Relaxed crystal structures

LuNiB4 (Pbam), relaxed in r2SCAN:
{"group": "Pbam", "cell": {"a": 5.837, "b": 11.32, "c": 3.337}, "sites": [["Lu", "4g", 0.1271, 0.1503, 0], ["Ni", "4g", 0.1337, 0.4117, 0], ["B", "4h", 0.0219, 0.6921, 0.5], ["B", "4h", 0.114, 0.5476, 0.5], ["B", "4h", 0.1364, 0.9672, 0.5], ["B", "4h", 0.2138, 0.8145, 0.5]]}

UCoB4 (Pbam), no spin, relaxed in r2SCAN:
{"group": "Pbam", "cell": {"a": 5.867, "b": 11.391, "c": 3.342}, "sites": [["U", "4g", 0.1269, 0.1508, 0], ["Co", "4g", 0.1311, 0.4137, 0], ["B", "4h", 0.0253, 0.6926, 0.5], ["B", "4h", 0.1136, 0.5463, 0.5], ["B", "4h", 0.1343, 0.9654, 0.5], ["B", "4h", 0.2165, 0.8124, 0.5]]}

UMoB4 (Pbam), relaxed in r2SCAN:
{"group": "Pbam", "cell": {"a": 5.964, "b": 11.543, "c": 3.688}, "sites": [["U", "4g", 0.1261, 0.1503, 0], ["Mo", "4g", 0.1342, 0.4106, 0], ["B", "4h", 0.0254, 0.693, 0.5], ["B", "4h", 0.1153, 0.5471, 0.5], ["B", "4h", 0.1333, 0.9673, 0.5], ["B", "4h", 0.2121, 0.8127, 0.5]]}

NpMoB4 (Pbam), relaxed in r2SCAN:
{"group": "Pbam", "cell": {"a": 5.988, "b": 11.609, "c": 3.686}, "sites": [["Np", "4g", 0.1283, 0.1506, 0], ["Mo", "4g", 0.1314, 0.4133, 0], ["B", "4h", 0.0233, 0.6937, 0.5], ["B", "4h", 0.1146, 0.5472, 0.5], ["B", "4h", 0.1343, 0.9677, 0.5], ["B", "4h", 0.2111, 0.8137, 0.5]]}

NpNiB4 (I4/mmm), relaxed in r2SCAN:
{"group": "I4/mmm", "cell": {"a": 7.549, "c": 8.544}, "sites": [["Np", "4e", 0, 0, 0.1998], ["Np", "4d", 0, 0.5, 0.25], ["Ni", "8j", 0.2732, 0.5, 0], ["B", "16l", 0.2769, 0.1119, 0], ["B", "16m", 0.2687, 0.2687, 0.1526]]}

NpNiB4 (Cmmm), relaxed in r2SCAN:
{"group": "Cmmm", "cell": {"a": 7.288, "b": 9.377, "c": 3.399}, "sites": [["Np", "4i", 0, 0.2997, 0], ["Ni", "4g", 0.1746, 0, 0], ["B", "4h", 0.3738, 0, 0.5], ["B", "8q", 0.2234, 0.1562, 0.5], ["B", "4j", 0, 0.0913, 0.5]]}

NpTcB4 (Pbam), relaxed in r2SCAN:
{"group": "Pbam", "cell": {"a": 5.949, "b": 11.59, "c": 3.621}, "sites": [["Np", "4g", 0.1256, 0.1503, 0], ["Tc", "4g", 0.1344, 0.4087, 0], ["B", "4h", 0.0252, 0.6914, 0.5], ["B", "4h", 0.1131, 0.5465, 0.5], ["B", "4h", 0.1358, 0.968, 0.5], ["B", "4h", 0.2144, 0.8139, 0.5]]}

NpBeB4 (Pbam), relaxed in r2SCAN:
{"group": "Pbam", "cell": {"a": 5.882, "b": 11.389, "c": 3.406}, "sites": [["Np", "4g", 0.1301, 0.1505, 0], ["Be", "4g", 0.1363, 0.4112, 0], ["B", "4h", 0.0275, 0.6916, 0.5], ["B", "4h", 0.1117, 0.5453, 0.5], ["B", "4h", 0.1357, 0.9675, 0.5], ["B", "4h", 0.215, 0.8134, 0.5]]}

UNbB4 (Pbam), relaxed in r2SCAN:
{"group": "Pbam", "cell": {"a": 6.049, "b": 11.721, "c": 3.742}, "sites": [["U", "4g", 0.1278, 0.1503, 0], ["Nb", "4g", 0.1347, 0.4115, 0], ["B", "4h", 0.0259, 0.6934, 0.5], ["B", "4h", 0.1164, 0.5475, 0.5], ["B", "4h", 0.1313, 0.968, 0.5], ["B", "4h", 0.2097, 0.8116, 0.5]]}

NpCoB4 (I4/mmm), relaxed in r2SCAN:
{"group": "I4/mmm", "cell": {"a": 7.529, "c": 8.45}, "sites": [["Np", "4e", 0, 0, 0.2018], ["Np", "4d", 0, 0.5, 0.25], ["Co", "8j", 0.2727, 0.5, 0], ["B", "16l", 0.2778, 0.1118, 0], ["B", "16m", 0.2717, 0.2717, 0.1512]]}
